Relaxed structures: Fm-3m Al(110) on Immm Sr2PdO3(001)

5 cells of Al(110) on 4 of Sr2PdO3(001), with [001] along [010]; the film is strained by +0.4% and +0.1% in the plane and +0.0% along its normal. The learned potential PET-MAD placed the film on the substrate, for up to three pairs of terminations. DFT then relaxed up to 6 Å on each side of the interface, with the rest of the substrate held and the rest of the film rigid, and the same atoms of each slab alone.

The interface (Al45O48Pd16Sr32), relaxed in r2SCAN+rVV10:
141
Lattice="0 3.9924 0 -14.0734 0 0 0 0 50.4" pbc="T T F"
O -12.312 1.996 6.941
O -8.794 1.996 6.941
O -5.276 1.996 6.941
O -1.757 1.996 6.941
Sr -10.558 3.991 7.081
Sr -7.04 3.991 7.081
Sr -3.522 3.991 7.081
Sr -0.003 3.991 7.081
O -12.321 3.991 8.898
O -8.802 3.991 8.898
O -5.284 3.991 8.898
O -1.766 3.991 8.898
Pd -12.312 1.994 8.98
Pd -8.794 1.994 8.98
Pd -5.275 1.994 8.98
Pd -1.757 1.994 8.98
Sr -10.558 3.992 10.844
Sr -7.039 3.992 10.844
Sr -3.521 3.992 10.844
Sr -0.003 3.992 10.844
O -12.313 1.995 11.028
O -8.795 1.995 11.028
O -5.276 1.995 11.028
O -1.758 1.995 11.028
O -10.555 0 13.308
O -7.037 0 13.308
O -3.518 0 13.308
O 0 0 13.308
Sr -12.314 1.996 13.477
Sr -8.796 1.996 13.477
Sr -5.277 1.996 13.477
Sr -1.759 1.996 13.477
Pd -10.555 0 15.357
Pd -7.037 0 15.357
Pd -3.518 0 15.357
Pd 0 0 15.357
O -10.555 1.996 15.357
O -7.037 1.996 15.357
O -3.518 1.996 15.357
O 0 1.996 15.357
Sr -12.314 1.996 17.236
Sr -8.796 1.996 17.236
Sr -5.277 1.996 17.236
Sr -1.759 1.996 17.236
O -10.555 0 17.406
O -7.037 0 17.406
O -3.518 0 17.406
O 0 0 17.406
O -12.314 1.996 19.697
O -8.796 1.996 19.697
O -5.277 1.996 19.697
O -1.759 1.996 19.697
Sr -10.555 0 19.867
Sr -7.037 0 19.867
Sr -3.518 0 19.867
Sr 0 0 19.867
O -12.314 0 21.746
O -8.796 0 21.746
O -5.277 0 21.746
O -1.759 0 21.746
Pd -12.314 1.996 21.746
Pd -8.796 1.996 21.746
Pd -5.277 1.996 21.746
Pd -1.759 1.996 21.746
Sr -10.555 0 23.626
Sr -7.037 0 23.626
Sr -3.518 0 23.626
Sr 0 0 23.626
O -12.314 1.996 23.795
O -8.796 1.996 23.795
O -5.277 1.996 23.795
O -1.759 1.996 23.795
O -14.062 0.001 26.04
O -3.527 0.001 26.04
O -10.551 0.001 26.112
O -7.039 0.001 26.112
Sr -12.302 1.997 26.243
Sr -5.287 1.997 26.244
Sr -1.758 1.996 26.211
Sr -8.794 1.997 26.316
Pd -3.463 0.001 28.102
Pd -0.05 0.001 28.101
O -3.507 1.997 28.113
O -0.01 1.997 28.113
Pd -10.663 0.001 28.202
Pd -6.926 0.001 28.202
O -10.476 1.997 28.296
O -7.111 1.997 28.296
Sr -12.415 1.998 29.9
Sr -5.174 1.998 29.9
Sr -1.758 1.998 29.883
Sr -8.794 1.998 30.108
O -3.391 0.002 30.32
O -0.122 0.002 30.319
O -10.888 0.001 30.423
O -6.699 0.001 30.424
Al -3.306 0.002 32.123
Al -0.207 0.002 32.122
Al -11.323 0.002 32.196
Al -6.263 0.002 32.197
Al -8.793 0.002 32.854
Al -1.756 1.998 33.434
Al -12.965 1.998 33.493
Al -4.621 1.998 33.493
Al -10.256 1.998 33.821
Al -7.33 1.998 33.821
Al -3.151 0.002 35.019
Al -0.361 0.002 35.019
Al -11.675 0.002 35.159
Al -5.911 0.002 35.16
Al -8.793 0.003 35.397
Al -13.075 1.999 36.547
Al -4.511 1.999 36.547
Al -1.756 1.999 36.498
Al -10.261 1.999 36.636
Al -7.324 1.999 36.636
Al -11.607 0.003 38.042
Al -8.793 0.003 38.042
Al -5.978 0.003 38.042
Al -3.163 0.003 38.042
Al -0.349 0.003 38.042
Al -13.014 1.997 39.478
Al -10.199 1.997 39.478
Al -7.385 1.997 39.478
Al -4.57 1.997 39.478
Al -1.755 1.997 39.478
Al -11.606 0.002 40.847
Al -8.792 0.002 40.847
Al -5.977 0.002 40.847
Al -3.162 0.002 40.847
Al -0.348 0.002 40.847
Al -13.015 1.998 42.311
Al -10.2 1.998 42.311
Al -7.385 1.998 42.311
Al -4.571 1.998 42.311
Al -1.756 1.998 42.311
Al -11.607 3.992 43.624
Al -8.793 3.992 43.624
Al -5.978 3.992 43.624
Al -3.163 3.992 43.624
Al -0.349 3.992 43.624

The strained slab of Fm-3m Al(110) alone (Al45), relaxed in r2SCAN+rVV10:
45
Lattice="0 3.9924 0 -14.0734 0 0 0 0 25.6" pbc="T T F"
Al -11.607 0.008 7.149
Al -8.792 0.008 7.149
Al -5.977 0.008 7.149
Al -3.163 0.008 7.149
Al -0.348 0.008 7.149
Al -13.014 2.004 8.462
Al -10.199 2.004 8.462
Al -7.385 2.004 8.462
Al -4.57 2.004 8.462
Al -1.755 2.004 8.462
Al -11.607 0.008 9.942
Al -8.792 0.008 9.942
Al -5.978 0.008 9.942
Al -3.163 0.008 9.942
Al -0.348 0.008 9.942
Al -13.014 2.004 11.343
Al -10.2 2.004 11.343
Al -7.385 2.004 11.343
Al -4.57 2.004 11.343
Al -1.756 2.004 11.343
Al -11.607 0.008 12.795
Al -8.793 0.008 12.795
Al -5.978 0.008 12.795
Al -3.163 0.008 12.795
Al -0.348 0.008 12.795
Al -13.014 2.003 14.231
Al -10.199 2.003 14.231
Al -7.385 2.003 14.231
Al -4.57 2.003 14.231
Al -1.755 2.003 14.231
Al -11.606 0.007 15.6
Al -8.791 0.007 15.6
Al -5.977 0.007 15.6
Al -3.162 0.007 15.6
Al -0.347 0.007 15.6
Al -13.015 2.003 17.065
Al -10.2 2.003 17.065
Al -7.385 2.003 17.065
Al -4.571 2.003 17.065
Al -1.756 2.003 17.065
Al -11.607 0.005 18.377
Al -8.792 0.005 18.377
Al -5.978 0.005 18.377
Al -3.163 0.005 18.377
Al -0.348 0.005 18.377
